Relaxed crystal structures

TaCO4 (Immm), relaxed in r2SCAN+rVV10:
{"group": "Immm", "cell": {"a": 3.796, "b": 8.591, "c": 9.145}, "sites": [["Ta", "4g", 0, 0.3318, 0], ["C", "4i", 0, 0, 0.0846], ["O", "4h", 0, 0.2027, 0.5], ["O", "4j", 0.5, 0, 0.3629], ["O", "8l", 0, 0.1309, 0.1449]]}

TaCO4 (Cmmm), relaxed in r2SCAN+rVV10:
{"group": "Cmmm", "cell": {"a": 7.317, "b": 13.175, "c": 3.859}, "sites": [["Ta", "4e", 0.25, 0.25, 0], ["O", "4f", 0.25, 0.25, 0.5], ["O", "4i", 0, 0.2954, 0], ["C", "4i", 0, 0.0587, 0], ["O", "8p", 0.154, 0.1001, 0]]}

TaCO4 (P42/mnm), relaxed in r2SCAN+rVV10:
{"group": "P4_2/mnm", "cell": {"a": 4.918, "c": 13.144}, "sites": [["Ta", "4e", 0, 0, 0.2188], ["C", "4f", 0.1094, 0.1094, 0], ["O", "8j", 0.1884, 0.1884, 0.0855], ["O", "8j", 0.2191, 0.2191, 0.2999]]}

TaCO4 (P1), relaxed in r2SCAN+rVV10:
{"group": "P1", "cell": {"a": 3.828, "b": 3.828, "c": 70.186, "alpha": 90.35, "beta": 90.22, "gamma": 90.2}, "sites": [["Ta", "1a", 0, 0, 0.0189], ["O", "1a", 0.4944, -0.0024, 0.0114], ["O", "1a", -0.0158, 0.4988, 0.0186], ["O", "1a", 0.0132, 0.0015, 0.046], ["Ta", "1a", 0.017, -0.0058, 0.073], ["O", "1a", 0.0157, 0.4903, 0.0806], ["O", "1a", 0.5157, -0.0204, 0.0734], ["Ta", "1a", 0.0155, 0.4987, 0.1118], ["O", "1a", 0.0168, -0.0071, 0.1042], ["O", "1a", 0.5168, 0.4831, 0.1115], ["O", "1a", 0.0195, 0.5128, 0.1388], ["Ta", "1a", 0.032, 0.5174, 0.1658], ["O", "1a", 0.5373, 0.517, 0.1734], ["O", "1a", 0.0468, 0.0164, 0.1662], ["Ta", "1a", 0.5348, 0.5196, 0.2046], ["O", "1a", 0.039, 0.5193, 0.1971], ["O", "1a", 0.5491, 0.0198, 0.2039], ["O", "1a", 0.5267, 0.5228, 0.2316], ["Ta", "1a", 0.5284, 0.5257, 0.2583], ["O", "1a", 0.0289, 0.526, 0.2629], ["O", "1a", 0.5291, 0.0262, 0.2643], ["Ta", "1a", 0.497, -0.0082, 0.9801], ["O", "1a", -0.0072, -0.0057, 0.9877], ["O", "1a", 0.4822, 0.4931, 0.9805], ["O", "1a", 0.5055, -0.0093, 0.9531], ["Ta", "1a", 0.5047, -0.0015, 0.926], ["O", "1a", 0.5035, 0.5026, 0.9185], ["O", "1a", 0.0041, 0.0138, 0.9258], ["Ta", "1a", 0.5019, 0.4941, 0.8873], ["O", "1a", 0.5018, 0, 0.8949], ["O", "1a", 0.0014, 0.5097, 0.8877], ["O", "1a", 0.4989, 0.48, 0.8603], ["Ta", "1a", 0.4864, 0.4753, 0.8332], ["O", "1a", -0.0191, 0.4759, 0.8257], ["O", "1a", 0.4711, -0.0237, 0.8329], ["Ta", "1a", -0.0164, 0.4737, 0.7945], ["O", "1a", 0.4792, 0.4736, 0.802], ["O", "1a", -0.0313, -0.0269, 0.7952], ["O", "1a", -0.0074, 0.4699, 0.7674], ["Ta", "1a", -0.0081, 0.4681, 0.7407], ["O", "1a", 0.4857, 0.4547, 0.7359], ["O", "1a", -0.0179, -0.0407, 0.7353], ["C", "1a", 0.5341, 0.5303, 0.3061], ["C", "1a", 0.8676, 0.5304, 0.3064], ["C", "1a", 0.2007, 0.5304, 0.3064], ["C", "1a", 0.7495, 0.2025, 0.3521], ["O", "1a", -0.0707, 0.3826, 0.3613], ["O", "1a", 0.5703, 0.023, 0.3429], ["C", "1a", 0.2528, 0.7076, 0.3952], ["O", "1a", 0.0806, 0.5358, 0.405], ["O", "1a", 0.4252, -0.1204, 0.3854], ["C", "1a", 0.7565, 0.2131, 0.4384], ["O", "1a", -0.0711, 0.386, 0.4483], ["O", "1a", 0.5839, 0.0401, 0.4285], ["C", "1a", 0.2582, 0.7169, 0.4816], ["O", "1a", 0.0873, 0.5465, 0.4915], ["O", "1a", 0.4292, -0.1126, 0.4716], ["C", "1a", 0.762, 0.2229, 0.5247], ["O", "1a", -0.0658, 0.3955, 0.5347], ["O", "1a", 0.5897, 0.0501, 0.5148], ["C", "1a", 0.2637, 0.7264, 0.5679], ["O", "1a", 0.0928, 0.5559, 0.5778], ["O", "1a", 0.4348, -0.1029, 0.558], ["C", "1a", 0.768, 0.2325, 0.6111], ["O", "1a", -0.0589, 0.406, 0.6209], ["O", "1a", 0.5948, 0.0589, 0.6012], ["C", "1a", 0.2687, 0.7352, 0.6542], ["O", "1a", 0.0931, 0.56, 0.6636], ["O", "1a", 0.4446, -0.0894, 0.6448], ["C", "1a", 0.7694, 0.2397, 0.6976], ["O", "1a", -0.0355, 0.4373, 0.7046], ["O", "1a", 0.5794, 0.0485, 0.6901]]}

TaCO4 (C2/m), relaxed in r2SCAN+rVV10:
{"group": "C2/m", "cell": {"a": 3.963, "b": 16.874, "c": 3.854, "beta": 94.46}, "sites": [["Ta", "4g", 0, 0.1726, 0], ["C", "4i", 0.1554, 0, 0.1192], ["O", "4g", 0, 0.2945, 0], ["O", "4h", 0, 0.1796, 0.5], ["O", "8j", 0.2305, 0.4331, 0.7946]]}

TaCO4 (R-3), relaxed in r2SCAN+rVV10:
{"group": "R-3", "cell": {"a": 15.222, "c": 7.97}, "sites": [["Ta", "18f", 0.6383, 0.0828, 0.276], ["O", "18f", 0.7547, 0.2081, 0.3059], ["O", "18f", 0.706, 0.0291, 0.1304], ["C", "18f", 0.528, 0.0515, -0.0438], ["O", "18f", 0.5984, 0.1215, 0.0382], ["O", "18f", 0.5021, -0.0555, 0.1881]]}

TaCO4 (I41/a), relaxed in r2SCAN+rVV10:
{"group": "I4_1/a", "origin": 2, "cell": {"a": 12.043, "c": 9.076}, "sites": [["Ta", "16f", -0.094, -0.0782, 0.2763], ["O", "16f", -0.1533, -0.2049, 0.3729], ["O", "16f", -0.2184, -0.094, 0.1389], ["C", "16f", 0.0202, -0.0587, -0.0143], ["O", "16f", 0.0057, -0.1265, 0.0896], ["O", "16f", -0.0642, 0.075, 0.1368]]}

TaCO4 (R-3m), relaxed in r2SCAN+rVV10:
{"group": "R-3m", "cell": {"a": 13.016, "c": 10.861}, "sites": [["Ta", "18f", 0.2824, 0, 0], ["C", "18h", 0.1339, 0.8661, 0.3523], ["O", "18g", 0.3813, 0, 0.5], ["O", "18h", 0.1285, 0.8715, 0.038], ["O", "36i", 0.0242, 0.2207, 0.3659]]}

TaCO4 (R-3), relaxed in r2SCAN:
{"group": "R-3", "cell": {"a": 15.262, "c": 8.024}, "sites": [["Ta", "18f", 0.6379, 0.0826, 0.2749], ["O", "18f", 0.7544, 0.2071, 0.3086], ["O", "18f", 0.7063, 0.031, 0.1268], ["C", "18f", 0.5276, 0.0516, -0.0429], ["O", "18f", 0.5975, 0.1213, 0.0392], ["O", "18f", 0.5026, -0.0559, 0.1857]]}

TaCO4 (P42/mnm), relaxed in r2SCAN:
{"group": "P4_2/mnm", "cell": {"a": 4.942, "c": 13.22}, "sites": [["Ta", "4e", 0, 0, 0.2182], ["C", "4f", 0.1087, 0.1087, 0], ["O", "8j", 0.1871, 0.1871, 0.085], ["O", "8j", 0.2192, 0.2192, 0.2982]]}

TaCO4 (P21/c), relaxed in r2SCAN+rVV10:
{"group": "P2_1/c", "cell": {"a": 3.779, "b": 14.696, "c": 5.514, "beta": 91.27}, "sites": [["Ta", "4e", 0.1728, 0.1638, 0.0307], ["C", "4e", 0.0053, 0.5111, 0.8626], ["O", "4e", 0.1549, 0.081, 0.7046], ["O", "4e", 0.1667, 0.2362, 0.3146], ["O", "4e", 0.1778, 0.042, 0.2325], ["O", "4e", 0.3323, 0.6421, 0.4801]]}

TaCO4 (P21/c), relaxed in r2SCAN:
{"group": "P2_1/c", "cell": {"a": 3.788, "b": 14.874, "c": 5.543, "beta": 90.91}, "sites": [["Ta", "4e", 0.1594, 0.1647, 0.0256], ["C", "4e", 0.0037, 0.5097, 0.8623], ["O", "4e", 0.1458, 0.08, 0.7062], ["O", "4e", 0.1533, 0.2381, 0.3046], ["O", "4e", 0.1628, 0.0457, 0.2336], ["O", "4e", 0.3454, 0.6437, 0.4841]]}
